Relaxed structures from a DFT study of SiHN(C(CH3)(NCH(CH3)2))(CH(CH3)2) adsorbed on Ni/Si-terminated NiSi(010) (axes b < a < c)

They can include metastable forms and reference structures, such as a clean host or a free molecule. Learned potentials proposed many of the starting structures, and made any amorphous part.

A slab (C8H18N2Ni60Si61), relaxed in rev-vdW-DF2 with the first 48 atoms held:
149
Lattice="15.2252 0 0 -4.7476 11.3801 0 0 0 25" pbc="T T F"
Ni 6.304 1.151 6
Ni 13.917 1.151 6
Ni 0.941 2.584 6
Ni 8.554 2.584 6
Si 3.21 2.788 6
Si 10.822 2.788 6
Si -1.292 3.429 6
Si 6.32 3.429 6
Ni 2.184 4.944 6
Ni 9.797 4.944 6
Ni 4.434 6.378 6
Ni 12.046 6.378 6
Si -0.91 6.582 6
Si 6.702 6.582 6
Si 2.2 7.222 6
Si 9.813 7.222 6
Ni -1.936 8.738 6
Ni 5.677 8.738 6
Ni 0.314 10.171 6
Ni 7.926 10.171 6
Si 2.582 10.375 6
Si 10.195 10.375 6
Si -1.92 11.015 6
Si 5.693 11.015 6
Si 4.785 0.365 7.682
Si 12.397 0.365 7.682
Si 0.283 1.005 7.682
Si 7.895 1.005 7.682
Ni 2.552 1.209 7.682
Ni 10.164 1.209 7.682
Ni 4.801 2.643 7.682
Ni 12.414 2.643 7.682
Si 0.665 4.158 7.682
Si 8.277 4.158 7.682
Si 3.775 4.798 7.682
Si 11.388 4.798 7.682
Ni -1.569 5.003 7.682
Ni 6.044 5.003 7.682
Ni 0.681 6.436 7.682
Ni 8.294 6.436 7.682
Si 4.157 7.952 7.682
Si 11.77 7.952 7.682
Si -0.345 8.592 7.682
Si 7.268 8.592 7.682
Ni 1.924 8.796 7.682
Ni 9.537 8.796 7.682
Ni -3.439 10.229 7.682
Ni 4.174 10.229 7.682
Si -1.217 3.322 9.232
Si -0.985 6.681 9.23
Si 10.744 2.832 9.276
Ni 2.213 4.894 9.35
Ni 11.978 6.408 9.343
Si 2.29 7.173 9.268
Si 2.54 10.431 9.308
Si 5.734 10.956 9.298
Ni 13.944 1.074 9.389
Ni 6.257 1.172 9.382
Ni 0.977 2.531 9.355
Ni 8.491 2.603 9.364
Si 3.246 2.753 9.402
Si 6.246 3.447 9.415
Ni 9.741 4.969 9.363
Ni 4.467 6.341 9.379
Si 6.737 6.536 9.408
Si 9.767 7.267 9.423
Ni 5.716 8.691 9.384
Ni -1.984 8.771 9.364
Ni 7.953 10.126 9.388
Ni 0.268 10.209 9.405
Si 10.223 10.3 9.406
Si -1.956 11.046 9.388
Ni -1.574 5.004 10.659
Ni 12.402 2.64 10.827
Ni 0.681 6.44 10.753
Ni 10.169 1.199 10.872
Si 0.591 4.177 10.948
Si 11.405 4.74 10.939
Si -0.295 8.51 10.95
Ni 1.953 8.784 10.859
Ni 4.169 10.251 10.92
Si 12.352 0.378 10.991
Si 7.91 0.98 11.004
Si 4.139 7.981 11.008
Si 4.759 0.385 11.147
Si 0.298 1.006 11.096
Si 8.286 4.155 11.112
Si 3.711 4.856 11.142
Si 11.846 7.92 11.132
Si 7.319 8.628 11.142
Ni -3.444 10.231 11.129
Ni 2.549 1.175 11.152
Ni 4.695 2.67 11.236
Ni 6.024 4.959 11.165
Ni 8.273 6.437 11.161
Ni 9.618 8.75 11.264
Si -1.494 3.723 12.543
Ni 12.293 6.1 12.532
Ni 0.359 10.015 12.501
Ni 6.362 1.013 12.601
Ni 13.793 1.329 12.559
Ni 8.649 2.461 12.567
Ni 9.917 4.743 12.591
Ni 1.885 5.123 12.587
Ni 4.277 6.455 12.614
Si 10.075 6.95 12.64
Ni -1.749 8.427 12.591
Ni 5.579 8.836 12.567
Si 2.639 10.33 12.646
Ni 7.884 10.279 12.607
Ni 0.678 2.707 12.691
Si 10.963 2.684 12.663
Si 2.871 3.009 12.659
Si 6.489 3.257 12.693
Si -0.61 6.389 12.667
Si 6.514 6.734 12.671
Si 2.173 7.4 12.69
Si 5.725 11.128 12.661
Si 10.153 10.56 12.806
Si -1.863 10.706 12.755
N -2.577 10.781 14.348
Si -0.281 1.77 14.5
H 11.293 8.447 14.49
C -4.039 10.597 14.557
H 4.419 0.983 14.79
H 0.015 9.806 15.042
C 10.946 9.221 15.193
N 0.146 0.328 15.359
H 9.881 9.043 15.405
H 2.971 1.739 15.511
H -0.887 2.648 15.55
C 3.689 0.913 15.616
C -1.77 10.94 15.588
H -1.284 8.811 15.743
C -0.783 9.789 15.805
H -3.703 9.076 16.121
H 8.291 10.605 16.219
H -2.488 10.925 16.422
H 4.243 1.042 16.558
H 12.945 0.952 16.628
C 14.955 0.119 16.775
H -0.304 9.88 16.793
C 13.431 0.001 16.894
H 10.642 10.544 17.096
H -0.167 2.176 17.527
H 1.377 1.293 17.603
C 0.288 1.194 17.714
H 8.395 11.125 17.924
H 0.072 0.917 18.757

A slab (C8H18N2Ni60Si61), relaxed in rev-vdW-DF2 with the first 48 atoms held:
149
Lattice="15.2252 0 0 -4.7476 11.3801 0 0 0 25" pbc="T T F"
Ni 6.304 1.151 6
Ni 13.917 1.151 6
Ni 0.941 2.584 6
Ni 8.554 2.584 6
Si 3.21 2.788 6
Si 10.822 2.788 6
Si -1.292 3.429 6
Si 6.32 3.429 6
Ni 2.184 4.944 6
Ni 9.797 4.944 6
Ni 4.434 6.378 6
Ni 12.046 6.378 6
Si -0.91 6.582 6
Si 6.702 6.582 6
Si 2.2 7.222 6
Si 9.813 7.222 6
Ni -1.936 8.738 6
Ni 5.677 8.738 6
Ni 0.314 10.171 6
Ni 7.926 10.171 6
Si 2.582 10.375 6
Si 10.195 10.375 6
Si -1.92 11.015 6
Si 5.693 11.015 6
Si 4.785 0.365 7.682
Si 12.397 0.365 7.682
Si 0.283 1.005 7.682
Si 7.895 1.005 7.682
Ni 2.552 1.209 7.682
Ni 10.164 1.209 7.682
Ni 4.801 2.643 7.682
Ni 12.414 2.643 7.682
Si 0.665 4.158 7.682
Si 8.277 4.158 7.682
Si 3.775 4.798 7.682
Si 11.388 4.798 7.682
Ni -1.569 5.003 7.682
Ni 6.044 5.003 7.682
Ni 0.681 6.436 7.682
Ni 8.294 6.436 7.682
Si 4.157 7.952 7.682
Si 11.77 7.952 7.682
Si -0.345 8.592 7.682
Si 7.268 8.592 7.682
Ni 1.924 8.796 7.682
Ni 9.537 8.796 7.682
Ni -3.439 10.229 7.682
Ni 4.174 10.229 7.682
Si 10.719 2.873 9.229
Si -1.181 3.304 9.215
Si -1.033 6.695 9.21
Si 2.325 7.132 9.22
Si 2.463 10.477 9.237
Si 5.792 10.925 9.234
Ni 13.972 1.052 9.399
Ni 6.228 1.201 9.387
Ni 0.999 2.503 9.399
Ni 8.469 2.632 9.371
Si 3.266 2.715 9.422
Si 6.248 3.486 9.435
Ni 2.24 4.868 9.368
Ni 9.718 4.98 9.387
Ni 4.501 6.319 9.373
Ni 11.955 6.407 9.363
Si 9.738 7.252 9.409
Ni 5.723 8.661 9.371
Ni -2.012 8.784 9.375
Ni 7.967 10.108 9.367
Ni 0.205 10.225 9.433
Si 10.25 10.303 9.415
Si -1.998 11.069 9.425
Si 6.784 6.517 9.455
Ni -1.558 4.974 10.65
Ni 0.666 6.458 10.642
Ni 10.18 1.206 10.719
Ni 12.404 2.641 10.721
Ni 1.922 8.776 10.7
Ni 4.155 10.253 10.711
Si 12.327 0.384 10.946
Si 7.935 0.962 10.945
Si 0.587 4.206 10.915
Si 11.418 4.718 10.923
Si 4.085 7.995 10.94
Si -0.36 8.509 10.996
Ni 9.549 8.762 11.138
Si 4.821 0.361 11.229
Si 0.267 0.986 11.2
Ni 4.745 2.668 11.228
Si 8.352 4.164 11.19
Si 3.771 4.926 11.171
Si 11.816 7.908 11.162
Si 7.258 8.661 11.169
Ni -3.469 10.219 11.209
Ni 2.561 1.139 11.268
Ni 6.078 4.966 11.253
Ni 8.259 6.48 11.309
Ni 13.664 1.319 12.538
Si 2.839 3.11 12.531
Ni 1.847 5.234 12.528
Ni 12.329 6.044 12.507
Ni 5.393 8.976 12.543
Ni 0.567 9.892 12.533
Ni 6.494 0.919 12.625
Ni 8.806 2.341 12.554
Ni 0.642 2.745 12.572
Si -1.512 3.685 12.605
Ni 10.002 4.753 12.628
Si -0.593 6.366 12.55
Ni 4.169 6.582 12.643
Si 2.879 10.255 12.639
Ni 7.665 10.335 12.625
Si 5.528 11.311 12.643
Si 11.11 2.701 12.655
Si 6.593 3.154 12.683
Si 6.4 6.856 12.704
Si 2.042 7.559 12.657
Ni -1.805 8.436 12.735
Si -1.681 10.669 12.737
Si 10.135 7.027 12.79
Si 9.94 10.531 12.764
H 3.542 1.438 14.2
Si 10.62 8.857 14.255
N -1.966 10.965 14.594
H -2.544 6.729 14.711
N -2.759 8.769 14.749
H 1.195 1.733 14.997
C 3.209 0.92 15.118
H -0.31 7.952 15.152
C -2.403 9.989 15.361
H 5.23 0.226 15.496
C -2.412 7.484 15.513
H 9.934 8.924 15.6
C 2.062 1.76 15.68
H 2.394 2.807 15.747
C -0.938 7.466 15.914
C 4.459 0.833 15.997
H -0.603 6.422 16.001
H 4.865 1.847 16.126
H 10.846 6.957 16.335
C 11.896 7.026 16.649
H 1.723 1.452 16.677
C -2.606 10.133 16.839
H 12.216 6.009 16.926
H -0.752 7.949 16.886
H 4.275 0.414 16.995
H -3.655 9.898 17.072
H -2.38 11.131 17.205
H -1.982 9.416 17.388
H 11.953 7.647 17.552

A slab (C8H18N2Ni60Si61), relaxed in rev-vdW-DF2 with the first 48 atoms held:
149
Lattice="15.2252 0 0 -4.7476 11.3801 0 0 0 25" pbc="T T F"
Ni 6.304 1.151 6
Ni 13.917 1.151 6
Ni 0.941 2.584 6
Ni 8.554 2.584 6
Si 3.21 2.788 6
Si 10.822 2.788 6
Si -1.292 3.429 6
Si 6.32 3.429 6
Ni 2.184 4.944 6
Ni 9.797 4.944 6
Ni 4.434 6.378 6
Ni 12.046 6.378 6
Si -0.91 6.582 6
Si 6.702 6.582 6
Si 2.2 7.222 6
Si 9.813 7.222 6
Ni -1.936 8.738 6
Ni 5.677 8.738 6
Ni 0.314 10.171 6
Ni 7.926 10.171 6
Si 2.582 10.375 6
Si 10.195 10.375 6
Si -1.92 11.015 6
Si 5.693 11.015 6
Si 4.785 0.365 7.682
Si 12.397 0.365 7.682
Si 0.283 1.005 7.682
Si 7.895 1.005 7.682
Ni 2.552 1.209 7.682
Ni 10.164 1.209 7.682
Ni 4.801 2.643 7.682
Ni 12.414 2.643 7.682
Si 0.665 4.158 7.682
Si 8.277 4.158 7.682
Si 3.775 4.798 7.682
Si 11.388 4.798 7.682
Ni -1.569 5.003 7.682
Ni 6.044 5.003 7.682
Ni 0.681 6.436 7.682
Ni 8.294 6.436 7.682
Si 4.157 7.952 7.682
Si 11.77 7.952 7.682
Si -0.345 8.592 7.682
Si 7.268 8.592 7.682
Ni 1.924 8.796 7.682
Ni 9.537 8.796 7.682
Ni -3.439 10.229 7.682
Ni 4.174 10.229 7.682
Si 3.135 2.834 9.28
Si 6.38 3.372 9.282
Si 6.651 6.641 9.285
Si 9.862 7.162 9.303
Ni 7.894 10.173 9.337
Si 10.146 10.422 9.289
Si -1.867 10.973 9.293
Ni 6.331 1.11 9.382
Ni 13.878 1.168 9.367
Ni 8.574 2.545 9.357
Ni 0.884 2.595 9.378
Si 10.838 2.755 9.374
Si -1.327 3.45 9.39
Ni 9.817 4.881 9.424
Ni 2.142 4.969 9.353
Ni 12.076 6.338 9.366
Ni 4.387 6.404 9.351
Si -0.884 6.542 9.395
Si 2.166 7.25 9.39
Ni -1.909 8.701 9.352
Ni 5.637 8.761 9.386
Ni 0.345 10.141 9.369
Si 2.622 10.351 9.413
Si 5.644 11.029 9.385
Ni 4.767 2.662 10.839
Ni 6.036 5.006 10.825
Ni 2.549 1.196 10.893
Ni 8.271 6.437 10.884
Ni 9.565 8.79 10.881
Ni -3.44 10.244 10.865
Si 12.403 0.334 11.047
Si 4.723 0.388 10.978
Si 0.265 0.967 11.037
Si 8.189 4.125 11.042
Si 3.781 4.783 10.983
Si 11.759 7.98 10.979
Si 7.308 8.565 11.001
Ni 10.196 1.188 11.124
Ni 12.374 2.634 11.125
Si 0.735 4.174 11.101
Si 11.428 4.803 11.122
Ni 0.659 6.451 11.134
Si 4.19 7.963 11.112
Si -0.347 8.613 11.1
Ni 1.946 8.767 11.148
Si 7.917 1.129 11.159
Ni -1.537 4.955 11.162
Ni 4.135 10.28 11.196
Ni 6.12 1.28 12.525
Ni 9.668 5.032 12.474
Ni 1.081 2.457 12.559
Si -1.048 3.222 12.603
Si 6.158 3.607 12.633
Ni 2.283 4.823 12.625
Ni 4.544 6.245 12.565
Ni 11.946 6.45 12.577
Si 9.806 7.305 12.62
Ni 5.769 8.632 12.592
Ni -2.063 8.819 12.571
Ni 8.057 10.06 12.554
Ni 0.154 10.246 12.592
Si 10.327 10.357 12.64
Si 2.362 10.566 12.634
Ni 13.881 1.011 12.728
Si 3.365 2.771 12.677
Si 10.56 2.917 12.66
Si 6.806 6.569 12.66
Si -1.049 6.739 12.699
Si 2.376 7.072 12.703
Si -1.986 11.122 12.674
Ni 8.332 2.716 12.844
Si 5.837 10.893 12.771
Si 12.088 0.73 14.109
H 12.312 4.073 14.201
N 11.067 2.42 14.483
H 6.74 1.63 14.666
N 8.734 2.1 14.705
C 11.869 3.597 15.098
H 10.085 4.858 15.072
C 9.901 2.055 15.266
H 12.238 0.272 15.535
C 7.493 1.742 15.47
H 13.641 2.406 15.616
H 3.278 11.008 15.617
H 6.956 3.832 15.698
C 10.935 4.623 15.733
H 11.491 5.558 15.894
C 13.034 3.23 16.015
H -1.534 4.112 16.076
C 7.489 0.395 16.197
H 6.443 0.064 16.279
C 7.031 2.925 16.318
C 10.163 1.615 16.68
H 6.034 2.708 16.726
H 10.552 4.285 16.708
H 10.093 0.52 16.75
H 11.168 1.891 16.999
H 12.723 2.987 17.041
H 7.905 0.432 17.212
H 7.705 3.136 17.161
H 9.433 2.049 17.373

A slab (C8H18N2Ni60Si61), relaxed in rev-vdW-DF2 with the first 48 atoms held:
149
Lattice="15.2252 0 0 -4.7476 11.3801 0 0 0 25" pbc="T T F"
Ni 6.304 1.151 6
Ni 13.917 1.151 6
Ni 0.941 2.584 6
Ni 8.554 2.584 6
Si 3.21 2.788 6
Si 10.822 2.788 6
Si -1.292 3.429 6
Si 6.32 3.429 6
Ni 2.184 4.944 6
Ni 9.797 4.944 6
Ni 4.434 6.378 6
Ni 12.046 6.378 6
Si -0.91 6.582 6
Si 6.702 6.582 6
Si 2.2 7.222 6
Si 9.813 7.222 6
Ni -1.936 8.738 6
Ni 5.677 8.738 6
Ni 0.314 10.171 6
Ni 7.926 10.171 6
Si 2.582 10.375 6
Si 10.195 10.375 6
Si -1.92 11.015 6
Si 5.693 11.015 6
Si 4.785 0.365 7.682
Si 12.397 0.365 7.682
Si 0.283 1.005 7.682
Si 7.895 1.005 7.682
Ni 2.552 1.209 7.682
Ni 10.164 1.209 7.682
Ni 4.801 2.643 7.682
Ni 12.414 2.643 7.682
Si 0.665 4.158 7.682
Si 8.277 4.158 7.682
Si 3.775 4.798 7.682
Si 11.388 4.798 7.682
Ni -1.569 5.003 7.682
Ni 6.044 5.003 7.682
Ni 0.681 6.436 7.682
Ni 8.294 6.436 7.682
Si 4.157 7.952 7.682
Si 11.77 7.952 7.682
Si -0.345 8.592 7.682
Si 7.268 8.592 7.682
Ni 1.924 8.796 7.682
Ni 9.537 8.796 7.682
Ni -3.439 10.229 7.682
Ni 4.174 10.229 7.682
Si 3.122 2.88 9.233
Si 6.427 3.342 9.244
Si 9.898 7.13 9.243
Si 10.076 10.473 9.225
Si -1.817 10.916 9.227
Si 6.615 6.665 9.253
Ni 6.362 1.075 9.391
Ni 13.844 1.207 9.379
Ni 8.606 2.524 9.386
Ni 0.864 2.63 9.361
Si 10.877 2.719 9.427
Ni 9.847 4.869 9.376
Ni 2.119 4.974 9.384
Ni 12.095 6.311 9.39
Ni 4.365 6.408 9.379
Si -0.854 6.502 9.436
Si 2.142 7.24 9.386
Ni -1.892 8.651 9.388
Ni 5.602 8.767 9.395
Ni 0.357 10.114 9.353
Ni 7.838 10.206 9.366
Si 2.638 10.324 9.409
Si 5.613 11.049 9.425
Si -1.359 3.502 9.455
Ni 2.563 1.205 10.697
Ni 4.805 2.653 10.741
Ni 9.534 8.79 10.734
Ni -3.469 10.253 10.693
Ni 6.073 4.984 10.753
Ni 8.283 6.45 10.766
Si 4.715 0.402 10.924
Si 0.316 0.954 10.934
Si 3.822 4.728 10.944
Si 11.685 7.988 10.924
Si 8.232 4.188 10.965
Si 7.291 8.542 10.964
Si -0.351 8.611 11.147
Ni 1.917 8.767 11.093
Si 12.448 0.343 11.163
Si 7.876 0.999 11.187
Ni 10.173 1.147 11.226
Ni 12.375 2.649 11.226
Si 0.74 4.146 11.168
Si 11.408 4.85 11.171
Ni 0.656 6.454 11.218
Si 4.149 7.918 11.17
Ni 4.106 10.217 11.239
Ni -1.507 4.971 11.332
Ni 6.046 1.29 12.541
Ni 1.204 2.313 12.548
Ni 9.583 5.142 12.542
Ni 4.635 6.123 12.538
Ni -2.208 8.963 12.465
Ni 14.097 0.895 12.611
Ni 8.322 2.699 12.6
Si 6.177 3.629 12.633
Ni 2.368 4.727 12.613
Si 6.928 6.474 12.635
Ni 11.846 6.551 12.594
Si 9.693 7.473 12.641
Ni 5.799 8.513 12.602
Ni 8.144 9.93 12.561
Si 10.473 10.222 12.631
Ni 0.003 10.332 12.571
Si -2.148 11.301 12.609
Si 3.503 2.699 12.664
Si 10.543 3.008 12.665
Si -1.011 3.119 12.666
Si 2.43 7 12.74
Si 5.939 10.742 12.68
Si -1.126 6.872 12.805
Si 2.272 10.508 12.764
H 0.495 5.04 14.294
Si 2.304 8.727 14.35
N -0.246 6.97 14.391
H -1.923 4.971 15.087
C 0.137 5.709 15.106
C -0.367 8.136 15.146
H -0.426 11.37 15.11
N 0.709 8.881 15.33
H -2.107 9.404 15.324
H -2.413 7.668 15.545
H 3.253 8.704 15.523
H 2.186 6.287 15.631
C -1.074 5.058 15.783
C -1.702 8.474 15.752
H 1.777 10.49 16.029
H -0.812 4.045 16.127
C 1.28 5.878 16.102
C -0.232 11.133 16.167
C 0.814 10.027 16.303
H 1.54 4.888 16.505
H 4.921 0.661 16.638
H -1.398 5.641 16.661
H -1.182 10.896 16.662
H -1.62 8.616 16.841
H 0.994 6.519 16.95
C 0.963 9.494 17.728
H 1.795 8.78 17.796
H 0.047 9 18.083
H 1.173 10.334 18.405
